Relaxed structures from a DFT study of these cases:
- a Si dangling bond (backed by two O and one Si) with added SH near the interface of SiO2 on Si(110)
- a Si dangling bond (backed by two O and one Si) near the interface of SiO2 on Si(110)

They can include metastable forms and reference structures, such as a clean host or a free molecule. Learned potentials proposed many of the starting structures, and made any amorphous part.

A periodic cell (H6O73SSi152), relaxed in r2SCAN:
232
Lattice="10.8886 0 0 0 11.5491 0 -0.1241 0.8352 31.0585" pbc="T T T"
Si 1.498 4.078 0.532
Si 1.499 0.3 0.606
Si 7.92 2.138 0.633
Si 7.946 6.068 0.644
Si 1.423 7.881 0.64
Si 2.843 6.019 0.696
Si 2.718 9.85 0.688
Si 6.612 0.197 0.841
Si 2.894 2.191 0.766
Si 6.671 8.023 0.836
Si 8.057 9.918 0.807
Si 6.669 4.114 0.851
Si 9.499 2.185 2.432
Si 0.017 4.104 2.431
Si 9.515 6.034 2.444
Si 0.011 0.285 2.485
Si -0.005 7.949 2.534
Si 9.536 9.896 2.616
Si 4.061 6.037 2.704
Si 3.986 9.874 2.68
Si 5.336 0.242 2.768
Si 4.045 2.202 2.785
Si 5.392 4.114 2.779
Si 5.379 7.989 2.763
Si 8.184 2.191 4.445
Si 1.296 0.277 4.496
Si 1.288 4.125 4.465
Si 8.19 6.041 4.451
Si 1.299 7.962 4.518
Si 6.818 0.267 4.571
Si 2.635 2.204 4.613
Si 6.837 4.119 4.588
Si 2.654 6.042 4.561
Si 6.829 7.969 4.587
Si 2.638 9.893 4.572
Si 8.183 9.896 4.552
Si -0.025 0.278 6.445
Si 9.507 2.199 6.408
Si 10.856 4.13 6.416
Si 9.504 6.055 6.418
Si 5.432 0.279 6.473
Si 4.065 2.207 6.482
Si 5.441 4.127 6.482
Si 4.066 6.046 6.456
Si -0.026 7.972 6.461
Si 5.433 7.974 6.483
Si 4.063 9.901 6.46
Si 9.515 9.9 6.48
Si 8.151 2.208 8.343
Si 1.35 4.134 8.34
Si 1.359 0.283 8.365
Si 6.789 0.283 8.391
Si 2.715 2.212 8.397
Si 6.794 4.133 8.399
Si 2.72 6.056 8.381
Si 8.147 6.062 8.352
Si 1.36 7.98 8.376
Si 6.786 7.984 8.409
Si 2.721 9.906 8.396
Si 8.147 9.907 8.391
Si -0.001 0.287 10.291
Si 5.437 0.29 10.313
Si 4.078 2.216 10.315
Si 9.525 2.212 10.262
Si -0.008 4.144 10.265
Si 5.441 4.14 10.32
Si 4.085 6.066 10.303
Si 9.522 6.071 10.269
Si 0.007 7.989 10.307
Si 5.442 7.992 10.342
Si 4.08 9.913 10.33
Si 9.53 9.909 10.296
Si 2.709 2.221 12.222
Si 8.168 2.217 12.189
Si 6.814 4.149 12.23
Si 1.365 4.159 12.184
Si 2.734 6.076 12.221
Si 8.171 6.079 12.201
Si 1.371 7.998 12.243
Si 8.182 9.917 12.219
Si 1.362 11.835 12.222
Si 6.814 11.833 12.219
Si 6.808 8.006 12.27
Si 2.733 9.922 12.266
Si 4.102 2.21 14.114
Si 9.575 2.228 14.072
Si 5.445 4.14 14.148
Si 0.014 4.162 14.102
Si 4.111 6.095 14.135
Si 9.536 6.094 14.115
Si 9.539 9.912 14.142
Si 5.455 11.851 14.139
Si 0.022 8.005 14.178
Si 5.447 8.02 14.213
Si 4.07 9.932 14.226
Si 0.014 11.84 14.15
Si 1.486 4.137 15.938
Si 8.291 2.245 16.008
Si 6.843 4.126 16.04
Si 2.738 6.1 16.031
Si 8.118 6.091 15.989
Si 8.124 9.926 16.017
Si 6.886 11.909 16.004
Si 2.798 2.197 16.051
Si 1.354 11.877 16.097
Si 1.328 8.007 16.159
Si 6.735 8.02 16.201
Si 2.71 9.937 16.191
Si 0.203 4.202 17.839
Si 9.533 5.952 17.823
Si 9.679 2.338 17.942
Si 9.429 9.992 17.936
Si 5.582 11.894 17.927
Si 4.176 2.227 17.967
Si 5.504 4.154 17.979
Si 4.07 6.02 17.957
Si 10.688 7.989 18.002
Si 0 11.818 18.045
Si 4.126 10.105 18.115
Si 5.304 7.988 18.181
O 8.629 2.778 19.142
O 8.62 5.528 19.135
H 3.305 2.212 19.18
O 1.047 4.323 19.265
O 3.165 5.905 19.328
O 8.479 10.113 19.282
O 6.46 11.796 19.321
O 6.397 4.148 19.375
O 0.931 11.522 19.376
O 3.454 10.756 19.503
O 6.065 7.666 19.627
Si 7.978 4.153 19.713
Si 1.945 5.306 20.188
Si 0.618 8.024 20.18
Si 7.418 10.871 20.235
O 1.813 9.106 20.341
Si 2.02 10.712 20.265
O 1.078 6.564 20.73
Si 6.069 8.215 21.145
O 6.631 9.731 21.075
O 8.28 4.144 21.274
O 8.103 11.863 21.313
O 2.476 4.483 21.457
S 9.989 8.779 21.453
O 1.931 11.367 21.74
O 4.581 8.286 21.801
O 6.895 7.23 22.154
O 3.051 2.052 22.332
O 4.919 3.932 22.347
Si 3.327 3.64 22.509
H 10.628 8.22 22.501
Si 7.678 0.798 22.796
O 6.583 1.976 22.755
Si 8.695 4.579 22.753
Si 2.053 0.929 22.921
O 9.106 6.145 22.881
O 9.943 3.689 23.246
O 0.66 1.621 23.387
Si 6.051 3.364 23.373
Si 7.996 7.241 23.358
Si 4.355 8.353 23.405
O 8.995 1.244 23.596
O 7.333 4.319 23.607
O 8.291 8.826 23.63
O 6.971 11.148 23.58
O 3.07 9.245 23.765
Si 10.187 2.259 23.967
O 2.898 3.99 24.04
O 4.067 6.859 23.986
O 5.681 8.979 24.109
H 0.191 9.979 24.056
O 2.633 11.738 24.244
Si 7.106 9.727 24.292
O 5.306 3.214 24.812
Si 2.315 10.24 24.799
O 7.695 6.756 24.895
O 0.724 9.941 24.854
Si 3.866 3.759 25.331
Si 3.556 6.67 25.52
O 10.131 2.499 25.576
O 1.953 6.91 25.613
O 7.467 9.989 25.841
O 10.216 7.084 25.877
O 9.013 4.817 26.129
O 3.975 5.202 26.063
Si 8.746 6.412 26.086
O 3.24 2.65 26.304
O 2.834 10.013 26.316
H 6.461 0.732 26.39
O 4.304 7.816 26.371
Si 9.447 3.389 26.748
Si 0.737 7.014 26.672
Si 6.649 10.921 26.894
Si 3.996 9.219 27.117
O 5.237 10.218 27.148
O 8.117 2.735 27.418
O 8.117 7.001 27.449
O 1.353 1.284 27.571
O 0.935 8.286 27.638
Si 2.625 2.261 27.733
O 0.829 5.746 27.656
O 10.457 3.555 28.005
O 7.435 10.939 28.305
O 9.847 12.024 28.35
O 2.155 3.62 28.487
O 9.631 9.424 28.509
O 3.71 1.464 28.637
Si 0.771 4.454 28.597
O 7.365 4.908 28.712
O 3.746 8.776 28.66
Si 0.526 12.099 28.744
Si 7.438 3.309 28.775
Si 7.388 6.507 28.793
Si 0.311 9.156 28.827
O 5.912 2.801 28.853
O 5.874 7.089 28.864
O 1.082 10.584 28.9
Si 8.907 10.82 28.905
Si 4.722 7.926 29.644
Si 4.781 2.037 29.702
O 8.288 2.873 30.098
O 0.542 4.856 30.149
O 8.27 6.95 30.092
O 0.671 1.308 30.171
O 0.458 8.478 30.289
O 3.771 6.911 30.474
O 8.868 10.896 30.516
O 5.495 0.873 30.567
O 5.484 8.958 30.628
H 3.534 10.692 30.604
O 3.991 3.033 30.703
H 5.593 5.005 30.772

A periodic cell (H6O73SSi152), relaxed in HSE06:
232
Lattice="10.8886 0 0 0 11.5491 0 -0.1241 0.8352 31.0585" pbc="T T T"
Si 1.501 4.08 0.548
Si 1.5 0.3 0.637
Si 7.918 2.149 0.66
Si 2.844 6.026 0.707
Si 7.942 6.075 0.658
Si 1.423 7.887 0.67
Si 2.718 9.853 0.724
Si 2.894 2.193 0.79
Si 8.043 9.923 0.824
Si 6.607 0.209 0.863
Si 6.667 4.123 0.876
Si 6.662 8.026 0.854
Si 0.016 4.111 2.444
Si 0.007 0.29 2.507
Si 9.5 2.192 2.453
Si 9.512 6.039 2.459
Si -0.01 7.954 2.555
Si 9.534 9.901 2.627
Si 4.061 6.039 2.716
Si 3.988 9.879 2.709
Si 5.335 0.247 2.79
Si 4.05 2.207 2.804
Si 5.393 4.12 2.802
Si 5.375 7.991 2.782
Si 1.296 0.282 4.511
Si 8.185 2.197 4.46
Si 1.287 4.13 4.474
Si 8.191 6.045 4.463
Si 1.299 7.966 4.532
Si 6.822 0.271 4.585
Si 2.633 2.209 4.625
Si 6.84 4.124 4.605
Si 2.652 6.046 4.571
Si 6.831 7.972 4.598
Si 2.636 9.898 4.591
Si 8.184 9.9 4.562
Si 9.511 2.203 6.417
Si 10.857 4.135 6.422
Si 9.507 6.059 6.425
Si -0.025 0.282 6.455
Si 5.433 0.284 6.481
Si 4.068 2.211 6.488
Si 5.441 4.131 6.491
Si 4.069 6.051 6.461
Si -0.025 7.976 6.472
Si 5.434 7.977 6.49
Si 4.067 9.905 6.47
Si 9.518 9.904 6.488
Si 8.153 2.212 8.347
Si 1.355 4.138 8.341
Si 1.363 0.287 8.367
Si 6.793 0.288 8.395
Si 2.717 2.215 8.399
Si 6.797 4.137 8.402
Si 2.722 6.06 8.383
Si 8.149 6.066 8.354
Si 1.365 7.984 8.381
Si 6.79 7.987 8.412
Si 2.724 9.91 8.402
Si 8.149 9.91 8.394
Si 0.002 0.29 10.289
Si 5.441 0.293 10.313
Si 4.083 2.219 10.312
Si 9.53 2.216 10.26
Si -0.004 4.148 10.262
Si 5.444 4.144 10.318
Si 4.09 6.071 10.301
Si 9.528 6.075 10.266
Si 0.01 7.993 10.308
Si 5.446 7.996 10.341
Si 4.086 9.916 10.329
Si 9.535 9.913 10.295
Si 2.713 2.224 12.214
Si 8.171 2.221 12.181
Si 1.372 4.163 12.175
Si 6.82 4.154 12.22
Si 2.738 6.081 12.215
Si 8.177 6.084 12.194
Si 1.377 8.002 12.239
Si 8.188 9.919 12.218
Si 1.369 11.837 12.212
Si 6.821 11.835 12.214
Si 6.815 8.009 12.265
Si 2.738 9.924 12.26
Si 4.112 2.213 14.097
Si 9.586 2.23 14.055
Si 5.449 4.146 14.131
Si 0.019 4.166 14.087
Si 4.116 6.102 14.126
Si 9.544 6.1 14.103
Si 9.546 9.913 14.138
Si 0.019 11.841 14.135
Si 5.462 11.852 14.129
Si 0.031 8.008 14.174
Si 5.455 8.024 14.203
Si 4.077 9.933 14.215
Si 1.499 4.14 15.912
Si 2.809 2.201 16.028
Si 8.297 2.247 15.983
Si 6.861 4.128 16.005
Si 2.743 6.105 16.021
Si 8.126 6.098 15.973
Si 8.131 9.926 16.015
Si 6.897 11.909 15.988
Si 1.369 11.881 16.07
Si 1.328 8.009 16.159
Si 6.739 8.022 16.191
Si 2.714 9.937 16.173
Si 0.214 4.206 17.808
Si 9.544 5.955 17.804
Si 4.194 2.23 17.936
Si 9.688 2.347 17.908
Si 5.531 4.147 17.938
Si 4.091 6.003 17.935
Si 9.441 10.001 17.934
Si 5.591 11.895 17.908
Si 10.69 7.993 18.011
Si 0.009 11.836 18.006
Si 4.129 10.111 18.094
Si 5.302 7.987 18.168
H 3.329 2.227 19.15
O 8.66 2.777 19.125
O 8.64 5.519 19.115
O 1.061 4.311 19.23
O 6.423 4.136 19.33
O 3.218 5.829 19.316
O 8.518 10.16 19.292
O 0.933 11.577 19.348
O 6.465 11.798 19.304
O 3.452 10.779 19.471
O 6.066 7.669 19.609
Si 7.996 4.147 19.689
Si 1.974 5.268 20.16
Si 0.652 8.011 20.183
Si 2.019 10.758 20.228
Si 7.417 10.88 20.223
O 1.774 9.162 20.276
O 1.141 6.551 20.678
O 6.632 9.728 21.041
Si 6.085 8.209 21.129
O 8.277 4.142 21.252
H 10.067 9.844 21.284
O 8.092 11.85 21.327
O 2.454 4.444 21.445
S 10.146 8.56 21.661
O 1.899 11.383 21.71
O 4.603 8.258 21.793
O 6.93 7.243 22.132
O 4.888 3.905 22.336
O 3.018 2.033 22.357
Si 3.299 3.617 22.513
Si 8.669 4.574 22.737
Si 7.651 0.791 22.807
O 6.571 1.977 22.752
Si 2.006 0.912 22.925
O 9.103 6.131 22.864
O 9.893 3.667 23.248
Si 8.024 7.257 23.345
O 0.62 1.617 23.382
Si 6.026 3.361 23.361
Si 4.365 8.334 23.393
O 8.961 1.226 23.617
O 7.295 4.335 23.572
O 8.276 8.848 23.618
O 6.923 11.145 23.573
O 3.089 9.241 23.726
Si 10.151 2.245 23.976
O 2.885 3.988 24.04
O 4.055 6.854 23.99
H 0.353 9.383 24.002
O 5.683 8.954 24.106
O 2.576 11.709 24.239
Si 7.09 9.728 24.288
O 0.721 9.863 24.749
O 5.29 3.212 24.803
Si 2.301 10.195 24.767
O 7.736 6.772 24.884
Si 3.854 3.758 25.328
Si 3.558 6.67 25.527
O 10.104 2.5 25.582
O 1.959 6.915 25.643
O 7.455 9.998 25.829
O 10.228 7.076 25.917
O 9.002 4.821 26.14
O 3.973 5.2 26.057
Si 8.752 6.416 26.097
O 3.229 2.654 26.308
O 2.834 9.992 26.285
H 6.48 0.748 26.401
O 4.315 7.813 26.372
Si 0.749 7.018 26.706
Si 9.442 3.398 26.759
Si 6.65 10.928 26.888
Si 4.003 9.224 27.101
O 5.228 10.242 27.121
O 8.125 2.75 27.453
O 8.104 6.997 27.454
O 1.363 1.282 27.607
Si 2.631 2.265 27.743
O 0.853 5.758 27.693
O 0.936 8.29 27.67
O 10.469 3.573 27.998
O 7.444 10.924 28.293
O 9.854 12.019 28.382
O 2.161 3.621 28.495
O 9.638 9.425 28.54
O 3.73 1.485 28.641
Si 0.781 4.455 28.611
O 3.77 8.793 28.649
O 7.364 4.918 28.741
Si 7.445 3.324 28.807
Si 7.385 6.515 28.807
Si 0.531 12.096 28.775
O 5.923 2.815 28.891
O 5.873 7.094 28.882
Si 0.315 9.16 28.858
O 1.087 10.584 28.928
Si 8.905 10.816 28.918
Si 4.721 7.938 29.649
Si 4.784 2.051 29.722
O 8.292 2.897 30.132
O 8.261 6.959 30.109
O 0.675 1.298 30.203
O 0.553 4.842 30.166
O 0.463 8.49 30.32
O 3.756 6.938 30.477
O 8.832 10.896 30.524
O 5.491 0.89 30.593
O 5.482 8.957 30.645
H 3.535 10.694 30.642
O 3.981 3.035 30.721
H 5.586 5.009 30.803
